Relaxed structures from a DFT study of interstitial H in amorphous InGaZnO4 (cooled at 270 K/ps)

They can include metastable forms and reference structures, such as a clean host or a free molecule. Learned potentials proposed many of the starting structures, and made any amorphous part.

A periodic cell (24 Ga, 24 In, 96 O and 24 Zn atoms), relaxed in r2SCAN:
168
Lattice="12.9055 0 0 0 12.9055 0 0 0 12.9055" pbc="T T T"
Zn 11.718 2.025 0.115
O 6.11 9.555 0.089
Zn 10.987 11.172 0.173
Ga 3.925 2.747 0.34
O 0.474 0.997 0.411
In 10.166 7.646 0.493
O 2.963 9.86 0.58
Zn 1.421 11.242 0.748
O 10.778 5.648 0.798
In 3.745 6.22 0.777
In 0.441 6.957 0.78
O 12.609 10.473 0.87
O 5.558 12.404 0.882
O 7.855 3.954 1.005
O 0.98 4.916 0.991
O 9.174 11.384 1.106
O 8.488 8.622 1.414
In 9.5 0.612 1.574
O 10.464 2.625 1.629
O 5.372 2.663 1.564
Zn 9.585 4.393 1.634
O 2.855 2.291 1.915
O 4.531 7.792 2.041
O 11.726 7.795 2.007
In 6.46 8.652 1.995
Ga 1.271 1.225 2.067
Ga 3.068 8.971 2.207
O 1.848 12.401 2.241
Ga 6.699 3.679 2.32
O 1.754 7.68 2.3
Zn 12.275 9.62 2.542
O 3.591 5.191 2.584
Zn 6.434 12.114 2.615
Zn 8.96 10.267 2.663
In 1.75 4.194 2.829
O 9.177 5.855 2.89
O 8.055 0.281 3.037
O 0.412 2.571 2.956
O 11.056 0.504 3.11
Zn 11.03 6.289 3.141
O 7.055 10.317 3.208
In 4.53 1.839 3.266
O 6.335 5.144 3.381
O 3.595 10.045 3.566
In 11.315 2.593 3.687
O 10.667 10.37 3.688
O 4.862 12.76 3.78
O 6.758 2.545 3.881
In 4.602 6.494 3.878
O 6.454 7.636 3.908
Ga 7.867 6.266 4.047
O 0.595 9.421 4.026
In 2.833 11.919 3.969
O 11.525 4.638 4.199
In 1.142 7.418 4.305
Ga 11.038 12.117 4.362
Ga 8.108 1.368 4.532
O 1.539 5.385 4.581
O 2.21 0.831 4.765
O 4.191 3.032 4.89
O 11.909 7.23 4.869
O 9.48 2.534 4.991
O 8.805 7.695 5.025
O 12.809 12.031 5.007
O 3.19 7.773 5.066
In 7.021 9.229 5.222
In 10.449 8.904 5.308
In 6.031 3.969 5.352
Zn 5.602 12.22 5.531
Ga 3.629 9.515 5.556
Ga 0.478 10.358 5.579
O 12.645 2.139 5.736
O 7.724 5.259 5.674
O 4.755 5.604 5.84
Ga 11.658 5.607 5.761
O 5.279 10.347 5.771
O 10.129 12.824 5.78
O 7.276 0.315 5.873
Ga 0.715 0.51 5.915
O 8.742 10.163 5.866
O 2.267 10.77 5.87
Zn 2.79 5.165 6.045
Zn 3.244 1.91 6.104
O 11.991 9.643 6.524
Zn 10.954 1.377 6.722
In 8.951 3.911 6.785
Zn 8.29 6.818 6.819
Ga 0.498 3.316 6.941
O 10.191 5.789 6.857
O 6.575 7.991 6.95
O 4.787 0.53 6.971
O 6.939 2.91 6.985
O 2.36 3.456 7.04
O 0.016 5.062 7.027
In 8.781 11.835 7.01
O 2.012 0.596 7.326
In 4.833 6.997 7.483
Ga 6.531 1.161 7.574
O 12.461 0.336 7.702
O 3.666 8.852 7.695
O 10.324 2.795 7.777
O 2.985 6.139 7.844
Ga 3.563 0.031 8.235
Zn 11.363 9.708 8.34
O 7.508 12.705 8.418
O 8.723 7.771 8.479
Zn 2.147 7.884 8.49
O 10.025 11.114 8.484
O 8.066 4.906 8.61
Zn 10.458 6.67 8.579
O 0.385 7.326 8.616
O 0.196 2.831 8.729
Ga 0.996 1.196 8.791
Zn 2.914 4.42 8.798
Ga 7.095 8.514 8.817
O 6.252 10.261 8.848
Ga 0.216 5.553 8.887
Zn 6.562 3.699 8.998
O 3.313 11.328 9.02
Ga 4.446 9.843 9.067
O 6.044 1.816 9.276
In 11.434 12.363 9.331
O 3.088 1.295 9.49
O 5.611 7.527 9.455
O 11.051 8.249 9.498
O 11.429 5.183 9.555
In 11.097 2.984 9.715
O 4.548 4.008 9.687
O 12.529 10.662 9.706
Ga 6.971 11.697 9.861
O 1.518 4.942 10.033
O 10.463 1.052 10.085
Ga 4.507 2.184 10.226
In 1.552 11.09 10.21
O 0.658 0.255 10.332
O 1.72 9.007 10.271
Ga 8.452 5.167 10.402
Zn 12.778 8.202 10.396
Zn 9.463 8.377 10.53
O 7.519 8.826 10.806
O 4.383 9.463 10.941
O 6.913 4.327 11.017
O 9.563 3.767 11.088
O 8.333 11.615 11.07
O 5.641 12.233 11.064
Zn 5.154 5.093 11.265
O 9.334 6.515 11.297
Zn 9.298 0.357 11.412
Ga 5.829 8.232 11.36
O 12.296 3.409 11.699
In 11.134 5.255 11.71
Zn 2.777 8.589 11.805
Ga 1.585 0.774 11.871
O 2.475 2.346 11.943
O 12.219 7.132 11.947
O 5.055 1.92 11.966
In 1.45 4.199 11.966
O 2.415 11.977 12.009
Zn 7.933 3.119 12.198
O 10.125 9.392 12.197
O 5.276 6.755 12.254
Ga 6.22 0.548 12.408
O 2.222 6.976 12.521
In 4.524 11.036 12.514
O 7.925 1.21 12.588
O 3.716 4.459 12.55
In 8.16 10.141 12.553
O 10.727 0.259 12.784

A periodic cell (24 Ga, 1 H, 24 In, 96 O and 24 Zn atoms, charge +1), relaxed in r2SCAN:
169
Lattice="12.9055 0 0 0 12.9055 0 0 0 12.9055" pbc="T T T"
Zn 11.746 2.003 0.057
O 6.127 9.56 0.076
Zn 11.002 11.161 0.124
Ga 3.961 2.755 0.333
O 0.511 1.006 0.38
In 10.217 7.685 0.441
O 2.97 9.85 0.565
Zn 1.428 11.226 0.722
O 10.766 5.668 0.823
In 3.748 6.243 0.773
In 0.451 6.965 0.785
O 12.615 10.462 0.85
O 5.551 12.402 0.871
O 7.869 3.969 1.002
O 0.977 4.917 0.989
O 9.19 11.383 1.082
O 8.52 8.598 1.413
In 9.527 0.602 1.535
O 10.519 2.607 1.585
O 5.412 2.675 1.555
Zn 9.613 4.354 1.593
O 2.911 2.272 1.881
Ga 1.342 1.209 2.017
O 4.548 7.798 2.036
O 11.725 7.799 2.013
In 6.484 8.638 1.972
Ga 3.08 8.975 2.199
O 1.87 12.379 2.217
Ga 6.711 3.709 2.317
O 1.774 7.675 2.297
Zn 12.274 9.636 2.531
O 3.634 5.193 2.571
Zn 8.977 10.259 2.636
Zn 6.427 12.082 2.587
In 1.803 4.215 2.812
O 0.526 2.558 2.936
O 8.067 0.245 2.99
O 11.088 0.513 3.079
O 9.215 5.604 3.068
Zn 11.031 6.253 3.109
In 4.568 1.839 3.248
O 7.069 10.307 3.185
O 6.345 5.145 3.408
In 11.469 2.569 3.595
O 3.609 10.037 3.563
O 10.666 10.407 3.686
O 4.887 12.761 3.768
O 6.79 2.557 3.881
In 4.61 6.51 3.88
O 6.472 7.638 3.9
In 2.862 11.914 3.945
O 0.582 9.42 4.02
Ga 7.868 6.263 4.059
O 11.568 4.585 4.204
H 9.104 3.466 4.319
In 1.136 7.419 4.298
Ga 11.007 12.157 4.361
Ga 8.056 1.285 4.488
O 1.56 5.389 4.566
O 2.224 0.819 4.74
O 9.416 2.638 4.729
O 11.896 7.205 4.845
O 4.218 3.022 4.877
O 8.823 7.719 4.971
O 12.752 12.038 5.049
O 3.19 7.775 5.065
In 7.025 9.267 5.193
In 10.473 8.916 5.281
In 6.039 3.971 5.37
Zn 5.573 12.228 5.542
Ga 3.622 9.516 5.568
Ga 0.474 10.364 5.569
O 10.017 0.112 5.678
O 12.639 2.121 5.718
O 7.739 5.262 5.715
Ga 11.639 5.591 5.749
O 4.764 5.609 5.838
O 8.76 10.195 5.848
O 5.274 10.357 5.763
O 2.26 10.785 5.849
O 7.251 0.328 5.868
Ga 0.738 0.507 5.883
Zn 2.793 5.187 6.041
Zn 3.246 1.918 6.084
O 12.005 9.62 6.521
Zn 11.019 1.34 6.815
Zn 8.32 6.917 6.768
Ga 0.503 3.323 6.906
O 10.187 5.827 6.875
O 6.584 8.019 6.92
O 4.782 0.548 6.969
O 6.957 2.928 7.017
O 2.361 3.465 7.019
In 8.877 4.045 7.035
O 0.001 5.061 7.016
In 8.792 11.882 6.981
O 2.004 0.609 7.304
In 4.84 7.016 7.463
Ga 6.516 1.185 7.595
O 12.459 0.319 7.721
O 10.306 2.816 7.736
O 3.657 8.861 7.672
O 2.992 6.149 7.839
Ga 3.55 0.029 8.216
Zn 11.373 9.744 8.331
O 10.075 11.187 8.42
O 7.515 12.733 8.406
O 8.735 7.812 8.457
Zn 2.139 7.879 8.483
Zn 10.489 6.724 8.58
O 0.371 7.32 8.622
O 0.173 2.831 8.691
O 7.98 4.967 8.722
Ga 1.002 1.21 8.782
Zn 2.909 4.433 8.784
Ga 7.096 8.541 8.792
O 6.249 10.283 8.823
Ga 0.205 5.545 8.879
Ga 4.448 9.843 9.049
O 3.309 11.327 9
Zn 6.507 3.707 9.09
O 5.998 1.822 9.288
O 5.605 7.565 9.427
In 11.457 12.379 9.394
O 3.056 1.285 9.475
O 11.054 8.293 9.503
O 11.412 5.198 9.557
In 11.097 3.011 9.708
O 4.517 4.008 9.716
O 12.522 10.659 9.747
Ga 6.969 11.711 9.839
O 1.508 4.93 10.02
O 10.442 1.087 10.052
Ga 4.452 2.179 10.248
In 1.559 11.084 10.199
O 0.651 0.263 10.322
O 1.726 9.001 10.253
Zn 12.777 8.216 10.399
Ga 8.422 5.203 10.504
Zn 9.453 8.403 10.509
O 7.519 8.842 10.783
O 4.383 9.475 10.927
O 8.345 11.622 11.033
O 9.556 3.789 11.106
O 6.888 4.333 11.083
O 5.649 12.233 11.056
Zn 5.123 5.109 11.275
O 9.343 6.555 11.335
Ga 5.831 8.251 11.341
Zn 9.294 0.367 11.383
O 12.305 3.421 11.679
In 11.142 5.258 11.727
Ga 1.619 0.778 11.838
Zn 2.784 8.58 11.787
O 2.512 2.355 11.897
O 5.071 1.917 11.965
In 1.47 4.207 11.961
O 12.197 7.156 11.966
O 2.428 11.976 11.988
Zn 7.92 3.098 12.214
O 5.266 6.779 12.235
O 10.128 9.431 12.163
Ga 6.228 0.539 12.402
O 2.216 6.968 12.504
In 8.162 10.16 12.531
In 4.523 11.035 12.501
O 7.937 1.195 12.594
O 3.711 4.468 12.566
O 10.749 0.246 12.733

A periodic cell (24 Ga, 1 H, 24 In, 96 O and 24 Zn atoms, charge +1), relaxed in HSE06:
169
Lattice="12.9055 0 0 0 12.9055 0 0 0 12.9055" pbc="T T T"
Zn 11.738 1.999 0.057
O 6.144 9.56 0.075
Zn 11.002 11.151 0.146
Ga 3.958 2.761 0.335
O 0.512 1.011 0.378
In 10.204 7.666 0.454
O 2.987 9.874 0.569
Zn 1.432 11.247 0.732
O 10.735 5.664 0.8
In 3.768 6.249 0.761
In 0.466 6.965 0.777
O 12.621 10.473 0.869
O 5.55 12.392 0.856
O 7.864 3.956 1.012
O 0.988 4.925 0.976
O 9.183 11.372 1.079
O 8.518 8.584 1.419
In 9.54 0.59 1.555
O 10.515 2.6 1.599
O 5.399 2.688 1.567
Zn 9.604 4.353 1.602
O 2.915 2.287 1.894
Ga 1.343 1.234 2.007
O 4.555 7.81 2.035
O 11.731 7.778 1.993
In 6.49 8.64 1.967
Ga 3.085 8.976 2.187
O 1.863 12.408 2.226
Ga 6.703 3.716 2.321
O 1.755 7.705 2.295
Zn 12.277 9.611 2.532
O 3.625 5.229 2.563
Zn 8.97 10.248 2.63
Zn 6.417 12.08 2.579
In 1.807 4.234 2.796
O 0.53 2.583 2.926
O 8.054 0.261 2.972
O 11.083 0.515 3.097
O 9.21 5.623 3.061
Zn 11.027 6.256 3.123
O 7.06 10.301 3.18
In 4.57 1.851 3.253
O 6.344 5.149 3.413
O 3.571 10.06 3.549
In 11.476 2.571 3.581
O 10.659 10.405 3.694
O 4.871 12.777 3.768
O 6.788 2.572 3.881
In 4.621 6.517 3.873
O 6.481 7.639 3.891
In 2.846 11.935 3.943
O 0.563 9.4 4.038
Ga 7.871 6.265 4.065
O 11.548 4.573 4.216
H 9.11 3.447 4.338
In 1.14 7.417 4.287
Ga 11.012 12.152 4.37
Ga 8.037 1.29 4.474
O 1.569 5.399 4.549
O 9.418 2.608 4.714
O 2.208 0.809 4.773
O 11.894 7.195 4.841
O 4.237 3.012 4.887
O 8.829 7.72 4.978
O 3.196 7.784 5.043
O 12.748 12.032 5.068
In 7.018 9.26 5.192
In 10.466 8.922 5.28
In 6.041 3.981 5.37
Ga 3.614 9.53 5.513
Zn 5.562 12.233 5.545
Ga 0.464 10.356 5.571
O 10.023 0.089 5.689
O 12.641 2.126 5.715
O 7.747 5.253 5.712
O 5.268 10.35 5.734
O 4.77 5.623 5.826
Ga 11.633 5.59 5.751
O 8.741 10.189 5.847
O 2.25 10.776 5.836
O 7.248 0.333 5.857
Ga 0.724 0.501 5.915
Zn 2.8 5.187 6.036
Zn 3.241 1.917 6.085
O 11.992 9.608 6.514
Zn 11.009 1.366 6.786
Zn 8.324 6.92 6.768
Ga 0.504 3.326 6.897
O 10.187 5.817 6.882
O 6.581 8.017 6.918
O 4.784 0.543 6.984
O 6.949 2.934 7.013
O 2.356 3.468 7.013
O 12.9 5.057 7.013
In 8.786 11.874 6.969
In 8.867 4.053 7.051
O 2.005 0.612 7.328
In 4.835 7.037 7.454
Ga 6.52 1.184 7.589
O 12.463 0.354 7.704
O 3.655 8.858 7.698
O 10.264 2.8 7.752
O 3.011 6.146 7.835
Ga 3.55 0.04 8.232
Zn 11.374 9.76 8.335
O 10.082 11.213 8.398
O 7.499 12.708 8.383
O 8.735 7.815 8.457
Zn 2.146 7.869 8.504
Zn 10.492 6.72 8.589
O 0.16 2.843 8.68
O 7.984 4.964 8.727
O 0.391 7.283 8.65
Ga 1.006 1.235 8.787
Zn 2.925 4.439 8.788
Ga 7.095 8.528 8.795
O 6.247 10.268 8.835
Ga 0.208 5.512 8.885
O 3.309 11.337 9.01
Zn 6.511 3.708 9.088
Ga 4.444 9.852 9.054
O 6.024 1.817 9.289
In 11.46 12.404 9.348
O 5.616 7.544 9.423
O 3.076 1.307 9.48
O 11.063 8.3 9.496
O 11.414 5.183 9.557
In 11.084 3.008 9.705
O 4.533 4.001 9.715
O 12.535 10.711 9.702
Ga 6.975 11.7 9.834
O 1.511 4.901 10.026
O 10.48 1.084 10.086
Ga 4.484 2.178 10.244
In 1.555 11.097 10.191
O 0.67 0.282 10.312
O 1.708 9.023 10.27
Zn 12.78 8.181 10.399
Ga 8.429 5.189 10.504
Zn 9.461 8.391 10.51
O 7.52 8.831 10.784
O 4.392 9.468 10.928
O 8.348 11.605 11.027
O 9.562 3.783 11.102
O 6.898 4.329 11.084
O 5.658 12.222 11.054
Zn 5.136 5.099 11.285
O 9.353 6.541 11.314
Ga 5.835 8.242 11.329
Zn 9.299 0.351 11.394
O 12.3 3.428 11.684
In 11.141 5.254 11.723
Ga 1.619 0.777 11.838
Zn 2.774 8.614 11.797
O 2.5 2.354 11.93
O 5.06 1.907 11.97
In 1.459 4.186 11.962
O 12.218 7.121 11.967
O 2.413 11.973 11.98
Zn 7.923 3.094 12.221
O 5.281 6.778 12.238
O 10.121 9.401 12.182
Ga 6.224 0.533 12.393
O 2.239 7.002 12.532
In 8.168 10.149 12.524
In 4.543 11.024 12.495
O 7.926 1.19 12.57
O 3.714 4.471 12.569
O 10.737 0.242 12.761

A periodic cell (24 Ga, 24 In, 96 O and 24 Zn atoms), relaxed in HSE06:
168
Lattice="12.9055 0 0 0 12.9055 0 0 0 12.9055" pbc="T T T"
Zn 11.712 2.023 0.113
O 6.13 9.558 0.089
Zn 10.988 11.17 0.203
Ga 3.929 2.756 0.343
O 0.478 1.005 0.404
In 10.151 7.633 0.516
O 2.98 9.886 0.583
O 10.733 5.649 0.769
In 3.772 6.225 0.763
In 0.459 6.954 0.771
Zn 1.425 11.266 0.755
O 12.615 10.483 0.89
O 5.558 12.396 0.871
O 7.848 3.944 1.012
O 0.99 4.922 0.979
O 9.168 11.373 1.105
O 8.484 8.608 1.425
In 9.512 0.605 1.599
O 10.461 2.62 1.649
O 5.364 2.673 1.579
Zn 9.574 4.391 1.635
O 2.863 2.307 1.928
O 4.538 7.806 2.041
O 11.732 7.77 1.99
In 6.463 8.658 1.991
Ga 1.275 1.252 2.052
Ga 3.07 8.971 2.191
Ga 6.696 3.685 2.327
O 1.733 7.712 2.298
O 1.838 12.431 2.25
Zn 12.279 9.593 2.543
O 3.585 5.226 2.573
Zn 6.429 12.117 2.611
Zn 8.95 10.258 2.661
In 1.759 4.213 2.814
O 0.422 2.594 2.946
O 9.177 5.851 2.901
O 8.049 0.3 3.03
O 11.052 0.508 3.132
Zn 11.026 6.288 3.157
O 7.044 10.313 3.203
In 4.536 1.851 3.27
O 6.333 5.149 3.384
O 3.558 10.072 3.543
In 11.328 2.6 3.677
O 10.66 10.366 3.693
O 4.845 12.776 3.782
O 6.77 2.563 3.886
In 4.612 6.499 3.872
O 6.463 7.638 3.899
O 0.579 9.402 4.044
In 2.815 11.945 3.966
Ga 7.869 6.266 4.052
O 11.521 4.63 4.209
In 1.145 7.416 4.294
Ga 11.037 12.11 4.371
Ga 8.105 1.375 4.535
O 1.556 5.396 4.563
O 2.192 0.822 4.799
O 4.211 3.02 4.897
O 11.906 7.223 4.866
O 9.498 2.512 5.012
O 8.811 7.694 5.029
O 3.196 7.785 5.041
O 12.799 12.024 5.03
In 7.011 9.219 5.223
In 10.44 8.91 5.306
In 6.032 3.978 5.352
Ga 3.622 9.531 5.48
Zn 5.585 12.227 5.537
Ga 0.467 10.35 5.582
O 12.641 2.146 5.727
O 7.728 5.253 5.671
O 5.27 10.338 5.741
O 4.761 5.62 5.828
Ga 11.653 5.608 5.763
O 10.119 12.803 5.783
O 7.268 0.321 5.868
Ga 0.694 0.508 5.94
O 8.721 10.159 5.852
O 2.259 10.759 5.853
Zn 2.798 5.167 6.044
Zn 3.24 1.908 6.107
O 11.977 9.628 6.516
Zn 10.917 1.416 6.663
In 8.939 3.917 6.799
Zn 8.297 6.819 6.818
Ga 0.498 3.319 6.925
O 10.193 5.775 6.863
O 6.572 7.988 6.95
O 4.78 0.528 6.988
O 6.927 2.913 6.979
O 2.354 3.457 7.03
O 0.013 5.06 7.021
In 8.767 11.823 6.994
O 2 0.599 7.353
In 4.832 7.014 7.484
Ga 6.531 1.159 7.571
O 12.447 0.375 7.681
O 3.667 8.839 7.744
O 10.26 2.762 7.801
O 3.008 6.129 7.844
Ga 3.553 0.048 8.255
Zn 11.365 9.719 8.344
O 7.487 12.674 8.396
O 8.733 7.786 8.469
Zn 2.157 7.867 8.518
O 10.018 11.127 8.459
O 8.067 4.908 8.605
Zn 10.459 6.665 8.591
O 0.408 7.284 8.648
O 0.174 2.846 8.711
Ga 0.97 1.214 8.786
Zn 2.929 4.415 8.801
Ga 7.098 8.499 8.821
Ga 0.219 5.513 8.894
O 6.25 10.241 8.864
Zn 6.563 3.702 8.989
O 3.31 11.341 9.033
Ga 4.44 9.861 9.077
O 6.076 1.811 9.278
In 11.415 12.386 9.273
O 3.115 1.322 9.497
O 5.643 7.486 9.459
O 11.066 8.254 9.496
O 11.429 5.165 9.552
O 12.54 10.725 9.642
In 11.076 2.979 9.707
O 4.568 4.002 9.681
Ga 6.979 11.682 9.858
O 1.523 4.906 10.039
O 10.506 1.045 10.128
Ga 4.544 2.185 10.223
In 1.54 11.108 10.201
O 0.681 0.278 10.323
O 1.695 9.036 10.297
Ga 8.457 5.15 10.393
Zn 12.786 8.159 10.399
Zn 9.476 8.366 10.533
O 7.526 8.818 10.809
O 4.395 9.452 10.943
O 6.923 4.322 11.013
O 9.566 3.759 11.081
O 8.339 11.599 11.066
O 5.653 12.217 11.067
Zn 5.169 5.09 11.267
O 9.345 6.499 11.259
Ga 5.839 8.22 11.344
Zn 9.303 0.344 11.427
O 12.289 3.418 11.706
In 11.13 5.251 11.701
Zn 2.767 8.625 11.816
Ga 1.592 0.777 11.866
O 12.252 7.083 11.944
O 5.051 1.912 11.972
O 2.47 2.35 11.978
In 1.437 4.177 11.967
O 2.399 11.976 12.001
Zn 7.932 3.116 12.201
O 10.118 9.358 12.219
O 5.3 6.754 12.26
Ga 6.218 0.541 12.402
In 8.169 10.13 12.548
In 4.546 11.023 12.512
O 7.914 1.205 12.569
O 3.727 4.463 12.552
O 2.251 7.01 12.551
O 10.715 0.259 12.818

A periodic cell (24 Ga, 1 H, 24 In, 96 O and 24 Zn atoms, charge -1), relaxed in r2SCAN:
169
Lattice="12.9055 0 0 0 12.9055 0 0 0 12.9055" pbc="T T T"
O 6.084 9.539 0.104
O 0.402 0.987 0.333
Ga 3.89 2.781 0.302
O 10.102 2.236 0.598
O 10.606 5.578 0.645
O 3.011 9.875 0.582
In 3.814 6.234 0.769
In 0.401 7.067 0.764
Zn 1.465 11.229 0.799
O 5.451 12.509 0.85
O 12.878 10.058 0.851
O 7.937 4.065 0.966
O 0.951 4.998 1.003
In 9.826 7.443 1.106
O 8.335 11.562 1.261
In 9.625 0.425 1.531
O 5.363 2.782 1.515
Zn 9.807 4.044 1.469
O 8.325 8.762 1.652
O 2.808 2.307 1.858
Ga 1.156 1.301 2.003
O 4.482 7.825 2.081
In 6.299 8.871 2.138
Ga 6.756 3.759 2.248
O 11.696 7.646 2.163
Ga 2.996 8.969 2.195
O 1.695 12.457 2.276
O 1.642 7.757 2.371
Zn 6.656 12.229 2.401
O 3.603 5.229 2.582
Zn 12.268 9.539 2.569
In 1.753 4.254 2.805
O 9.213 6.178 2.792
Zn 8.829 10.42 2.77
H 10.012 3.413 2.918
O 0.385 2.633 3.008
O 8.221 0.367 3.122
O 11.134 0.656 3.103
In 4.547 1.897 3.196
O 6.376 5.238 3.311
Zn 11.038 6.189 3.425
O 6.927 10.447 3.417
O 3.538 10.058 3.557
O 10.628 10.493 3.61
O 4.891 12.815 3.676
O 6.806 2.621 3.816
In 11.333 2.674 3.949
In 4.588 6.536 3.897
In 2.894 11.971 3.876
Ga 7.863 6.382 3.998
O 6.404 7.711 3.981
O 0.423 9.429 4.18
Ga 11.054 12.222 4.327
In 1.096 7.45 4.38
O 11.556 4.691 4.537
Ga 8.124 1.466 4.565
O 1.571 5.42 4.579
O 2.364 0.923 4.685
O 4.239 3.117 4.812
O 8.819 7.784 5.017
O 12.811 12.113 5.021
O 11.885 7.287 5.067
O 3.149 7.814 5.092
O 9.463 2.546 5.229
In 6.092 4.044 5.286
In 10.457 9.008 5.257
In 7.001 9.279 5.324
Zn 5.633 12.214 5.377
O 7.819 5.293 5.588
Ga 3.58 9.555 5.58
Ga 0.856 0.612 5.687
Ga 0.391 10.434 5.7
O 12.652 2.121 5.836
O 4.796 5.648 5.847
O 5.22 10.39 5.827
O 10.166 12.869 5.774
O 7.238 0.354 5.854
O 8.745 10.243 5.907
O 2.215 10.807 5.874
Zn 2.83 5.208 6.032
Ga 11.655 5.722 6.047
Zn 3.395 1.975 6.085
O 11.814 9.824 6.631
Zn 8.37 6.857 6.777
O 4.692 0.535 6.883
Zn 11.002 1.267 6.93
O 6.861 2.917 6.944
In 8.931 3.893 6.862
Ga 0.58 3.348 6.98
O 2.434 3.462 7.005
O 6.622 7.969 6.987
In 8.768 11.958 6.987
O 0.131 5.103 7.107
O 10.144 5.792 7.068
O 1.859 0.536 7.263
Ga 6.443 1.158 7.524
In 4.89 6.997 7.548
O 3.712 8.863 7.723
O 3.008 6.175 7.831
O 10.189 2.648 7.941
O 12.277 0.22 8.022
Ga 3.455 0.022 8.146
O 8.904 8.154 8.231
Zn 10.589 9.553 8.222
Zn 2.15 7.934 8.434
O 7.454 12.733 8.402
O 7.898 4.936 8.51
O 0.368 7.446 8.573
O 9.942 11.289 8.578
O 0.236 2.8 8.714
Ga 0.883 1.103 8.767
Zn 2.916 4.453 8.783
Ga 7.198 8.535 8.84
Zn 6.44 3.672 8.944
Ga 0.264 5.681 8.94
Zn 10.311 6.69 8.861
O 6.275 10.238 8.862
O 3.258 11.355 9.035
Ga 4.447 9.919 9.068
O 5.913 1.788 9.203
O 3.008 1.315 9.38
O 11.503 5.184 9.497
O 5.775 7.446 9.478
O 11.016 8.388 9.636
In 11.18 2.979 9.727
O 4.524 4.017 9.686
In 11.408 12.226 9.68
Ga 7.016 11.68 9.849
O 1.577 5.032 10.03
Ga 4.402 2.182 10.175
O 1.747 9.07 10.218
Ga 8.375 4.998 10.296
O 0.743 0.201 10.36
Zn 12.777 8.342 10.382
In 1.541 11.108 10.39
O 10.818 1.077 10.636
O 12.383 10.69 10.727
O 9.377 6.43 10.785
O 7.586 8.778 10.846
Zn 9.546 8.368 10.854
O 4.414 9.428 10.912
O 9.595 3.754 10.971
O 6.918 4.164 11.014
O 8.414 11.455 10.995
O 5.654 12.167 11.026
Zn 5.23 5.027 11.302
Ga 5.871 8.2 11.353
Zn 9.326 0.167 11.569
O 12.341 3.478 11.605
In 11.133 5.324 11.611
O 12.433 7.01 11.801
Zn 2.8 8.599 11.764
Ga 1.635 0.809 11.881
O 4.921 1.88 11.913
O 2.422 2.421 11.902
In 1.404 4.291 11.962
O 2.482 12.034 12.101
Ga 6.139 0.564 12.318
O 7.836 1.132 12.35
Zn 8.243 3.007 12.274
O 5.345 6.72 12.259
Zn 11.645 1.744 12.491
O 3.702 4.496 12.527
In 4.558 11.029 12.524
O 2.273 7.069 12.618
O 10.06 9.134 12.573
In 8.152 10.162 12.641
Zn 11.46 10.632 12.563
O 10.682 12.376 12.851
